Relaxed crystal structures

Sc4As3Se (R-3m), relaxed in r2SCAN:
{"group": "R-3m", "cell": {"a": 3.871, "c": 37.957}, "sites": [["Se", "3a", 0, 0, 0], ["As", "3b", 0, 0, 0.5], ["As", "6c", 0, 0, 0.2498], ["Sc", "6c", 0, 0, 0.378], ["Sc", "6c", 0, 0, 0.1259]]}
